Relaxed crystal structures

PrAcAl2O6 (R32), relaxed in r2SCAN:
{"group": "R32", "cell": {"a": 5.401, "c": 13.203}, "sites": [["Pr", "3a", 0, 0, 0], ["Ac", "3b", 0, 0, 0.5], ["Al", "6c", 0, 0, 0.2498], ["O", "9d", 0.53, 0, 0], ["O", "9e", 0.4822, 0, 0.5]]}

PrPaO4 (R-3m), relaxed in r2SCAN:
{"group": "R-3m", "cell": {"a": 3.921, "c": 18.847}, "sites": [["Pr", "3a", 0, 0, 0], ["Pa", "3b", 0, 0, 0.5], ["O", "6c", 0, 0, 0.1338], ["O", "6c", 0, 0, 0.3846]]}

PrHfO3F (Fd-3m), relaxed in r2SCAN:
{"group": "Fd-3m", "origin": 2, "cell": {"a": 10.71}, "sites": [["Hf", "16c", 0, 0, 0], ["Pr", "16d", 0.5, 0.5, 0.5], ["O", "48f", 0.3511, 0.125, 0.125], ["F", "8a", 0.125, 0.125, 0.125], ["F", "8b", 0.375, 0.375, 0.375]]}

PrPaO4 (C2/m), relaxed in r2SCAN:
{"group": "C2/m", "cell": {"a": 12.99, "b": 3.888, "c": 6.685, "beta": 98.77}, "sites": [["Pa", "4i", 0.1244, 0, 0.8763], ["Pr", "4i", 0.626, 0, 0.3772], ["O", "4i", 0.0637, 0, 0.1685], ["O", "4i", 0.183, 0, 0.5888], ["O", "4i", 0.308, 0, 0.9563], ["O", "4i", 0.5627, 0, 0.7112]]}

PrPaO4 (Pbcm), relaxed in r2SCAN:
{"group": "Pbcm", "cell": {"a": 5.549, "b": 7.94, "c": 8.172}, "sites": [["Pa", "4a", 0, 0, 0], ["Pr", "4d", 0.4858, 0.2004, 0.25], ["O", "4c", 0.1973, 0.25, 0], ["O", "4d", 0.8413, 0.0396, 0.25], ["O", "8e", 0.3191, 0.9107, 0.0881]]}
